Relaxed structures from a DFT study of interstitial O in amorphous Ga-Zn oxide (Ga:Zn = 1:1)

They can include metastable forms and reference structures, such as a clean host or a free molecule. Learned potentials proposed many of the starting structures, and made any amorphous part.

A periodic cell (Ga36O91Zn36, charge -2), relaxed in HSE06:
163
Lattice="12.65 0 0 0 12.65 0 0 0 12.65" pbc="T T T"
O 5.383 3.44 0.08
O 7.888 7.224 0.063
O 7.264 10.097 0.303
Zn 10.72 0.188 0.377
O 10.153 9.267 0.362
O 5.701 0.451 0.542
Ga 6.544 8.403 0.573
O 11.175 6.575 0.733
Ga 9.339 3.237 0.779
Ga 3.998 12.317 0.773
Ga 3.938 4.263 0.895
O 4.205 10.49 0.936
O 10.715 2.015 1.013
Zn 9.542 7.537 1.048
Ga 6.18 2.145 1.098
O 2.602 2.994 1.125
Zn 2.48 9.466 1.167
Zn 7.246 11.953 1.247
Zn 11.651 9.87 1.326
O 0.895 10.637 1.27
O 1.103 5.837 1.359
O 7.912 2.363 1.587
O 9.764 4.611 1.94
Ga 11.957 5.488 2.027
O 11.287 11.794 1.962
O 4.003 5.641 2.077
O 3.296 0.347 2.348
O 0.567 1.135 2.332
O 6.155 8.267 2.361
Ga 2.28 1.85 2.525
Ga 0.422 11.953 2.478
Ga 11.646 2.188 2.554
Ga 2.344 6.382 2.551
O 2.406 8.221 2.648
O 5.327 2.461 2.732
O 12.426 3.814 2.748
O 6.025 11.727 2.918
O 8.424 12.427 2.938
Zn 5.524 6.536 2.959
O 9.136 7.301 2.986
Zn 5.069 9.999 3.011
O 11.771 9.103 3.08
O 6.828 5.097 3.221
Ga 8.689 5.399 3.182
Zn 4.983 0.602 3.352
Zn 8.556 1.674 3.366
Zn 10.142 11.611 3.457
O 11.851 6.356 3.695
Zn 0.921 9.298 3.783
O 10.493 1.669 3.888
Ga 10.754 7.819 3.862
Zn 7.748 8.505 3.946
Ga 6.169 3.534 4.027
O 0.886 11.27 4.1
O 2.232 2.541 4.207
O 2.064 5.617 4.203
O 8.979 10.13 4.157
O 3.584 10.228 4.247
Ga 7.436 11.294 4.167
Zn 0.923 3.96 4.31
O 6.355 9.76 4.59
O 7.461 2.483 4.746
Zn 3.34 8.414 4.658
O 9.197 5.015 4.836
O 4.664 6.968 4.756
O 4.349 0.767 5.184
O 4.702 3.794 5.157
Zn 0.537 6.525 5.249
O 11.004 11.877 5.232
O 1.51 8.261 5.339
Zn 3.616 5.402 5.371
Ga 3.567 2.393 5.457
Zn 3.373 11.566 5.543
O 7.568 7.501 5.563
O 10.673 8.318 5.635
Ga 10.721 1.24 5.711
Zn 10.788 4.558 5.729
Ga 0.2 11.834 5.735
Zn 10.106 10.175 5.837
O 0.049 4.636 5.872
O 7.253 11.928 5.932
O 12.548 1.113 6.105
Ga 5.909 7.114 6.163
Zn 8.282 5.841 6.305
Zn 5.737 0.382 6.476
O 10.254 2.922 6.495
Zn 6.119 9.999 6.452
Zn 8.144 2.458 6.606
O 1.945 12.332 6.563
O 9.331 0.823 6.88
O 6.488 5.592 7.037
O 4.748 11.314 7.029
O 2.68 2.556 7.123
O 0.187 10.533 7.132
O 3.171 5.602 7.232
Zn 0.941 8.711 7.155
Ga 1.318 1.269 7.266
O 9.956 5.854 7.304
O 12.601 6.974 7.28
Ga 10.826 7.453 7.258
O 5.027 8.252 7.315
Ga 8.402 12.043 7.418
O 6.46 1.807 7.487
O 9.476 10.615 7.572
Zn 0.223 5.064 7.75
O 7.045 9.761 8.127
Zn 3.421 7.291 8.2
Ga 3.093 4.079 8.281
Zn 10.253 2.37 8.397
Ga 1.076 11.293 8.583
O 10.29 8.393 8.693
O 2.1 8.579 8.682
O 8.658 3.524 8.792
Zn 6 5.362 8.825
Ga 8.722 9.396 8.843
Ga 4.454 11.18 8.816
O 0.643 0.524 8.851
O 11.558 3.957 8.918
O 1.488 4.348 9.055
Zn 9.922 5.047 9.068
Ga 5.953 8.531 9.073
O 7.829 12.555 9.112
Ga 6.468 1.138 9.184
O 4.635 4.054 9.229
O 2.729 11.561 9.306
O 5.037 0.105 9.579
O 4.914 6.941 9.566
O 10.54 1.038 9.753
O 7.615 8.047 9.847
O 4.927 9.814 9.935
Zn 11.277 9.43 10.049
O 0.344 10.339 9.996
Ga 0.166 3.827 10.234
Zn 3.288 0.482 10.324
Ga 12.212 0.829 10.377
Ga 1.41 8.641 10.438
O 9.45 10.318 10.393
Zn 9.245 12.433 10.401
O 6.475 2.394 10.535
Ga 7.908 3.572 10.466
O 7.07 5.241 10.48
O 9.875 6.212 10.65
O 3.276 2.321 10.765
Ga 4.797 3.28 10.905
O 12.325 8.015 10.943
Ga 8.113 6.682 10.961
O 2.387 7.132 11.025
O 0.39 2.286 11.144
Ga 4.155 6.727 11.233
O 12.626 5.122 11.47
Ga 11.456 6.534 11.561
O 9.173 3.49 11.695
Zn 4.219 9.715 11.705
O 2.257 9.648 11.816
O 12.156 12.331 11.779
O 3.626 5.048 11.878
Zn 1.127 11.273 11.921
O 2.636 0.053 12.207
Zn 1.997 2.018 12.183
Zn 1.638 5.793 12.152
Ga 8.927 10.312 12.188
O 5.022 7.968 12.278
O 8.978 12.169 12.389
